Relaxed surfaces of PtNi6O8 (Fm-3m)

Miller indices refer to the conventional cell with roughly a = 8.4 Å. A slab's termination, or an adsorbate's site, needn't be the most stable one. Unless it was free, the lattice is the bulk crystal's, which may come from another functional.

A (100) slab (18 Ni, 24 O and 3 Pt atoms), relaxed in r2SCAN+U with the first 15 atoms held:
45
Lattice="5.9515 0 0 0 5.9561 0 0 0 24.8414" pbc="T T F"
Ni 2.971 0 11.321
O 1.55 1.557 11.32
O 4.392 1.557 11.321
Pt 2.971 2.978 11.321
Ni 5.947 2.978 11.321
O 1.55 4.399 11.32
O 4.392 4.399 11.321
O 2.97 2.978 13.33
O 2.968 0 13.425
Ni 1.481 1.489 13.426
Ni 4.457 1.489 13.426
O 5.945 2.978 13.426
Ni 1.481 4.467 13.426
Ni 4.457 4.467 13.426
O 5.944 0 13.521
Pt 0.001 0 7.1
Ni 2.978 0 7.154
O 1.415 1.415 7.157
O 4.539 1.415 7.157
Ni 0.002 2.978 7.155
O 1.415 4.542 7.157
O 4.539 4.541 7.157
O 5.948 0 9.037
O 2.972 0 9.229
Ni 1.5 1.505 9.195
Ni 4.443 1.504 9.194
O 5.947 2.978 9.229
Ni 1.5 4.451 9.195
Ni 4.443 4.452 9.194
O 2.972 2.978 9.318
Ni 2.968 0 15.522
Pt 5.943 0 15.546
O 1.412 1.419 15.522
O 4.524 1.42 15.523
Ni 5.944 2.978 15.524
O 1.412 4.537 15.522
O 4.524 4.536 15.523
O 2.964 0 17.567
O 5.941 0 17.579
Ni 1.547 1.558 17.573
Ni 4.381 1.557 17.573
O 5.939 2.978 17.567
Ni 1.547 4.398 17.573
Ni 4.381 4.4 17.573
O 2.965 2.978 17.872

A (111) slab (36 Ni, 48 O and 6 Pt atoms), relaxed in r2SCAN+U:
90
Lattice="5.9561 0 0 0 10.3163 0 0 0 28.7924" pbc="T T F"
Ni 1.601 1.122 7.425
Ni 1.474 5.976 7.441
Ni 5.802 8.566 7.364
O 1.33 9.591 8.097
O 0.061 6.948 8.289
O 0.072 1.707 8.391
O 1.513 4.36 8.404
O 2.893 6.861 8.393
O 4.481 9.427 8.396
O 2.966 1.685 8.508
O 4.502 4.333 8.497
Ni 4.485 2.611 9.416
Pt 5.935 0.021 9.476
Pt 3.012 5.152 9.506
Ni 4.425 7.705 9.542
Ni 3.008 0.026 9.569
Ni 1.529 2.62 9.593
Ni 5.932 5.133 9.564
Ni 1.479 7.73 9.608
O 5.933 8.688 10.646
O 1.396 0.792 10.675
O 4.581 0.783 10.709
O 3.017 3.551 10.709
O 1.552 5.987 10.69
O 4.391 6.001 10.696
O 2.958 8.616 10.74
O 0.03 3.431 10.802
Ni 0.002 1.725 11.967
Ni 1.504 4.312 11.965
Ni 4.482 4.296 11.966
Ni 2.968 6.866 11.967
Ni 4.47 9.45 11.972
Ni 1.472 9.463 11.965
O 1.432 2.614 13.241
O 4.54 2.615 13.242
O 0.005 5.086 13.245
O 2.986 5.165 13.187
O 1.552 7.782 13.231
O 4.392 7.779 13.232
O 2.974 10.234 13.229
O 0 10.309 13.183
Ni 1.491 0.86 14.396
Ni 4.469 0.86 14.397
Pt 0.008 3.439 14.396
Ni 2.985 3.439 14.396
Ni 1.491 6.017 14.397
Ni 4.469 6.018 14.396
Pt 2.972 8.597 14.396
Ni 5.953 8.597 14.396
O 0.005 1.792 15.548
O 2.986 1.713 15.605
O 1.432 4.263 15.551
O 4.54 4.263 15.551
O 0 6.885 15.61
O 2.974 6.96 15.563
O 1.552 9.412 15.562
O 4.392 9.415 15.561
Ni 2.968 0.012 16.825
Ni 1.504 2.565 16.827
Ni 4.482 2.582 16.826
Ni 0.002 5.153 16.825
Ni 1.472 7.731 16.827
Ni 4.47 7.744 16.821
O 0.03 3.446 17.991
O 1.552 0.89 18.102
O 4.391 0.877 18.097
O 3.017 3.327 18.084
O 1.396 6.085 18.118
O 4.581 6.094 18.083
O 5.933 8.506 18.146
O 2.958 8.578 18.053
Ni 5.932 1.745 19.228
Ni 1.529 4.257 19.199
Ni 3.008 6.852 19.223
Ni 1.479 9.464 19.185
Pt 3.012 1.726 19.287
Pt 5.935 6.856 19.316
Ni 4.425 9.489 19.25
Ni 4.485 4.267 19.377
O 4.502 2.545 20.295
O 2.966 5.193 20.284
O 2.893 0.017 20.399
O 1.513 2.518 20.389
O 0.072 5.171 20.401
O 4.481 7.767 20.397
O 0.061 10.246 20.503
O 1.33 7.603 20.695
Ni 1.474 0.902 21.352
Ni 1.601 5.755 21.368
Ni 5.802 8.628 21.429

A (311) slab (30 Ni, 40 O and 5 Pt atoms), relaxed in r2SCAN+U with the first 33 atoms held:
75
Lattice="5.9561 0 0 -2.9781 9.8743 0 0 0 28.1489" pbc="T T F"
Ni 1.489 3.138 11.522
Ni 4.467 3.138 11.522
Ni 0 8.075 11.522
O 0 4.526 12.071
O 2.978 4.483 12.156
O -1.421 9.482 12.185
O 1.421 9.482 12.185
Ni 0 0.893 12.791
Pt 2.978 0.893 12.791
Ni -1.489 5.83 12.791
Ni 1.489 5.83 12.791
O 1.557 2.177 13.397
O 4.399 2.177 13.397
O 0 7.176 13.427
O 2.978 7.134 13.512
Ni 2.978 3.584 14.06
Ni -1.489 8.521 14.06
Ni 1.489 8.521 14.06
O 2.978 0.035 14.608
O 1.557 4.991 14.722
O 4.399 4.991 14.722
O 2.978 9.867 14.693
Ni 1.489 1.339 15.329
Ni 4.467 1.339 15.329
Ni 0 6.276 15.329
Pt 2.978 6.276 15.329
O -1.557 7.561 15.935
O 1.557 7.561 15.935
O 0 2.643 16.049
O 2.978 2.685 15.964
Ni 1.489 4.031 16.597
Ni 4.467 4.031 16.597
Ni 2.978 8.968 16.597
O -1.442 8.777 7.264
O 1.442 8.777 7.264
Pt 0 0.021 7.71
Ni 2.978 0.148 7.808
O 1.391 1.321 8.4
O 4.565 1.321 8.4
O 0 6.403 8.512
Ni -1.377 7.704 8.928
Ni 1.377 7.704 8.928
Ni 0 2.711 9.023
O 2.978 9.031 9.446
O 1.415 4.067 9.733
O 4.541 4.067 9.733
O 0 9.042 9.72
Ni 1.49 0.499 10.246
Ni 4.466 0.499 10.246
Ni 2.978 5.26 10.247
Pt 0 5.394 10.21
O -1.463 6.665 10.816
O 1.463 6.665 10.816
O 0 1.775 10.934
O 2.978 1.759 11.003
O 2.978 5.446 17.193
O 1.433 0.47 17.256
O 4.523 0.47 17.256
O 0 5.381 17.43
Pt 0 1.733 17.85
Ni 2.978 1.752 17.827
Ni -1.448 6.826 17.853
Ni 1.448 6.826 17.853
O 1.445 3.035 18.417
O 4.511 3.035 18.417
O 2.978 8.062 18.437
O 0 7.941 18.75
Ni -1.427 9.319 19.042
Ni 1.427 9.319 19.042
Ni 0 4.276 19.164
O 0 0.713 19.624
O 2.978 0.911 19.73
Ni 1.488 2.136 20.3
Ni 4.468 2.136 20.3
O 0 3.28 20.776

A (210) slab (36 Ni, 48 O and 6 Pt atoms), relaxed in r2SCAN+U with the first 30 atoms held:
90
Lattice="8.42 0 0 4.2067 9.4167 0 0 0 24.6995" pbc="T T F"
Ni 4.203 4.706 10.917
O 6.309 4.706 10.917
Ni 8.413 4.706 10.917
O 10.518 4.706 10.916
O 8.412 9.329 10.874
Ni 6.307 9.415 10.917
Ni 10.517 9.415 10.917
O 8.414 0.084 10.959
O 8.412 6.633 11.772
O 2.003 1.881 11.859
O 6.404 1.88 11.857
Pt 8.413 1.881 11.858
O 4.201 6.546 11.943
Ni 6.307 6.589 11.858
Ni 10.517 6.589 11.858
O 8.412 3.678 12.757
Ni 2.097 3.764 12.799
O 4.201 3.85 12.841
Ni 6.307 3.764 12.799
Ni 4.2 8.472 12.799
O 6.304 8.472 12.798
Ni 8.41 8.472 12.799
O 10.516 8.472 12.8
Ni 2.097 0.938 13.74
Ni 6.307 0.938 13.74
O 8.412 0.982 13.655
Pt 4.2 5.647 13.74
O 6.209 5.647 13.741
O 10.611 5.646 13.739
O 4.201 0.895 13.825
O 8.321 1.671 7.139
O 4.451 1.938 7.183
Ni 6.483 1.983 7.283
Ni 1.644 2.132 7.337
Ni 8.42 6.638 7.27
O 6.331 6.668 7.294
O 10.487 6.665 7.285
Ni 4.219 6.685 7.394
Pt 4.253 3.708 8.028
O 4.201 8.467 8.024
O 2.242 3.726 8.141
O 6.234 3.727 8.164
Ni 6.195 8.425 8.165
O 8.406 8.437 8.161
Ni 10.633 8.408 8.179
Ni 4.213 0.915 8.935
Ni 8.386 0.824 8.962
O 2.117 0.945 8.955
O 6.299 0.894 9.041
O 4.187 5.504 8.982
Ni 6.32 5.608 8.993
Ni 10.508 5.605 8.985
O 8.411 5.723 9.082
O 4.213 2.921 9.812
Ni 2.091 2.823 9.98
Ni 6.345 2.82 9.981
O 6.405 7.547 10.017
Pt 8.411 7.534 9.979
O 10.416 7.531 10.019
O 8.424 2.775 10.066
O 4.195 7.445 14.629
Ni 10.495 7.518 14.647
O 2.067 2.825 14.651
Ni 4.192 2.816 14.656
O 6.328 2.818 14.651
Ni 8.409 2.816 14.664
Ni 6.307 7.52 14.65
O 8.402 7.621 14.712
O 4.197 4.747 15.539
O 2.173 0.046 15.66
Pt 4.176 0.002 15.669
O 6.196 0.054 15.698
Ni 2.135 4.725 15.724
Ni 6.274 4.701 15.697
O 8.423 4.698 15.846
O 4.176 1.836 16.439
O 6.326 6.579 16.44
Ni 2.149 1.967 16.532
Ni 6.202 1.978 16.537
Ni 4.24 6.534 16.549
Ni 8.403 6.646 16.503
O 10.489 6.649 16.474
O 8.397 2.023 16.587
Ni 10.914 8.405 17.268
O 1.965 3.677 17.426
O 6.413 3.679 17.424
Ni 6.158 8.336 17.357
O 8.227 8.401 17.399
Pt 8.398 3.707 17.51
O 4.284 8.095 17.693
